Relaxed surfaces of BaNiAs2 (Cmcm)

Miller indices refer to the conventional cell with roughly a = 4.7 Å, b = 17.0 Å, c = 4.4 Å. A slab's termination, or an adsorbate's site, needn't be the most stable one. Unless it was free, the lattice is the bulk crystal's, which may come from another functional.

A (010) slab (16 As, 8 Ba and 8 Ni atoms), relaxed in r2SCAN with the first 18 atoms held:
32
Lattice="6.4342 0 0 0.2671 6.4287 0 0 0 32.5404" pbc="T T F"
Ni 0.904 2.411 12.313
Ni 4.255 5.625 12.313
Ba 4.122 2.411 13.759
Ba 1.038 5.625 13.759
As 0.904 2.411 14.751
As 4.255 5.625 14.751
As 2.446 0.804 16.27
As 5.797 4.018 16.27
Ba 5.663 0.804 17.263
Ba 2.58 4.018 17.263
Ni 2.446 0.804 18.709
Ni 5.797 4.018 18.709
As 0.904 2.411 19.684
As 4.122 2.411 19.707
As 1.038 5.625 19.707
As 4.255 5.625 19.684
Ni 5.663 0.804 20.683
Ni 2.58 4.018 20.683
As 4.122 2.411 7.992
Ba 0.904 2.411 8.784
Ba 4.255 5.625 8.784
Ni 4.122 2.411 10.36
Ni 1.038 5.625 10.57
As 2.446 0.803 11.298
As 5.647 0.821 11.31
As 2.596 4.001 11.31
As 5.798 4.019 11.298
Ba 2.317 0.679 22.245
Ba 5.927 4.142 22.245
As 5.501 0.973 23.024
As 2.743 3.848 23.024
As 4.122 2.411 24.337

A (010) slab (16 As, 8 Ba and 8 Ni atoms), relaxed in r2SCAN with the first 17 atoms held:
32
Lattice="6.4342 0 0 0.2671 6.4287 0 0 0 32.5404" pbc="T T F"
As 4.122 2.411 6.742
Ba 0.904 2.411 7.534
Ba 4.255 5.625 7.534
Ni 4.122 2.411 9.11
Ni 1.038 5.625 9.32
As 2.446 0.803 10.048
As 5.798 4.019 10.048
As 5.647 0.821 10.06
As 2.596 4.001 10.06
Ni 0.904 2.411 11.063
Ni 4.255 5.625 11.063
Ba 4.122 2.411 12.509
Ba 1.038 5.625 12.509
As 0.904 2.411 13.501
As 4.255 5.625 13.501
As 2.446 0.804 15.02
As 5.797 4.018 15.02
Ba 5.671 0.796 15.978
Ba 2.572 4.026 15.978
Ni 2.472 0.828 17.459
Ni 5.771 3.993 17.459
As 0.904 2.411 18.421
As 4.122 2.411 18.438
As 1.038 5.625 18.416
As 4.255 5.625 18.421
Ni 5.609 0.86 19.399
Ni 2.634 3.961 19.399
Ba 2.305 0.668 20.973
Ba 5.938 4.153 20.973
As 5.489 0.985 21.737
As 2.754 3.836 21.737
As 4.122 2.411 23.067

A (010) slab (16 As, 8 Ba and 8 Ni atoms), relaxed in r2SCAN with the first 17 atoms held:
32
Lattice="6.4342 0 0 0.2671 6.4287 0 0 0 32.5404" pbc="T T F"
As 4.122 2.411 6.953
As 5.501 0.973 8.267
As 2.743 3.848 8.267
Ba 2.317 0.679 9.045
Ba 5.927 4.142 9.045
Ni 5.663 0.804 10.608
Ni 2.58 4.018 10.608
As 0.904 2.411 11.606
As 4.122 2.411 11.583
As 1.038 5.625 11.583
As 4.255 5.625 11.606
Ni 2.446 0.804 12.582
Ni 5.797 4.018 12.582
Ba 5.663 0.804 14.028
Ba 2.58 4.018 14.028
As 2.446 0.804 15.02
As 5.797 4.018 15.02
As 0.904 2.411 16.548
As 4.255 5.625 16.548
Ba 4.122 2.411 17.52
Ba 1.038 5.625 17.471
Ni 0.904 2.411 19.002
Ni 4.255 5.625 19.002
As 2.441 0.799 19.992
As 5.65 0.817 19.977
As 2.593 4.004 19.977
As 5.802 4.023 19.992
Ni 1.038 5.625 20.71
Ni 4.122 2.411 20.926
Ba 0.904 2.411 22.505
Ba 4.255 5.625 22.505
As 4.122 2.411 23.292

A (010) slab with H added as an adsorbate (16 As, 8 Ba, 1 H and 8 Ni atoms), relaxed in r2SCAN with the first 17 atoms held:
33
Lattice="6.4342 0 0 0.2671 6.4287 0 0 0 32.5404" pbc="T T F"
As 4.122 2.411 6.953
As 5.501 0.973 8.267
As 2.743 3.848 8.267
Ba 2.317 0.679 9.045
Ba 5.927 4.142 9.045
Ni 5.663 0.804 10.608
Ni 2.58 4.018 10.608
As 0.904 2.411 11.606
As 4.122 2.411 11.583
As 1.038 5.625 11.583
As 4.255 5.625 11.606
Ni 2.446 0.804 12.582
Ni 5.797 4.018 12.582
Ba 5.663 0.804 14.028
Ba 2.58 4.018 14.028
As 2.446 0.804 15.02
As 5.797 4.018 15.02
As 0.694 2.627 16.6
As 4.048 5.844 16.6
Ba 3.91 2.631 17.533
Ba 0.827 5.845 17.526
Ni 0.661 2.669 19.045
Ni 4.007 5.879 19.045
As 2.193 1.042 20.009
As 5.449 1.027 19.994
As 2.35 4.257 19.996
As 5.569 4.281 20.009
Ni 3.897 2.645 20.934
Ni 0.815 5.858 20.971
Ba 0.667 2.661 22.572
H 0.841 5.83 22.558
Ba 4.015 5.873 22.572
As 3.887 2.655 23.265

A (010) slab with H added as an adsorbate (16 As, 8 Ba, 1 H and 8 Ni atoms), relaxed in r2SCAN with the first 17 atoms held:
33
Lattice="6.4342 0 0 0.2671 6.4287 0 0 0 32.5404" pbc="T T F"
As 4.122 2.411 6.953
As 5.501 0.973 8.267
As 2.743 3.848 8.267
Ba 2.317 0.679 9.045
Ba 5.927 4.142 9.045
Ni 5.663 0.804 10.608
Ni 2.58 4.018 10.608
As 0.904 2.411 11.606
As 4.122 2.411 11.583
As 1.038 5.625 11.583
As 4.255 5.625 11.606
Ni 2.446 0.804 12.582
Ni 5.797 4.018 12.582
Ba 5.663 0.804 14.028
Ba 2.58 4.018 14.028
As 2.446 0.804 15.02
As 5.797 4.018 15.02
As 1.126 2.196 16.595
As 4.46 5.395 16.595
Ba 1.239 5.416 17.511
Ba 4.339 2.184 17.563
Ni 1.168 2.178 19.044
Ni 4.477 5.352 19.044
As 2.701 0.559 20.02
As 5.871 0.587 20.011
As 2.806 3.782 20.013
As 6.031 3.754 20.02
Ni 1.257 5.397 20.771
Ni 4.342 2.181 20.973
Ba 1.184 2.159 22.473
Ba 4.495 5.335 22.473
As 4.439 2.08 23.408
H 3.47 3.09 24.08

A (010) slab with CO added as an adsorbate (16 As, 8 Ba, 1 C, 8 Ni and 1 O atoms), relaxed in r2SCAN with the first 17 atoms held:
34
Lattice="6.4342 0 0 0.2671 6.4287 0 0 0 32.5404" pbc="T T F"
As 4.122 2.411 6.953
As 5.501 0.973 8.267
As 2.743 3.848 8.267
Ba 2.317 0.679 9.045
Ba 5.927 4.142 9.045
Ni 5.663 0.804 10.608
Ni 2.58 4.018 10.608
As 0.904 2.411 11.606
As 4.122 2.411 11.583
As 1.038 5.625 11.583
As 4.255 5.625 11.606
Ni 2.446 0.804 12.582
Ni 5.797 4.018 12.582
Ba 5.663 0.804 14.028
Ba 2.58 4.018 14.028
As 2.446 0.804 15.02
As 5.797 4.018 15.02
As 0.697 2.629 16.6
As 4.051 5.843 16.597
Ba 3.915 2.626 17.507
Ba 0.833 5.843 17.553
Ni 0.664 2.65 19.063
Ni 4.018 5.874 19.062
As 5.449 1.041 19.991
As 2.234 1.068 20.016
As 5.536 4.237 19.996
As 2.371 4.252 19.984
Ni 3.913 2.651 20.905
Ni 0.823 5.86 21.112
Ba 0.72 2.677 22.595
Ba 4.058 5.907 22.596
C 0.928 5.963 22.813
As 3.956 2.704 23.256
O 1.204 6.263 23.929
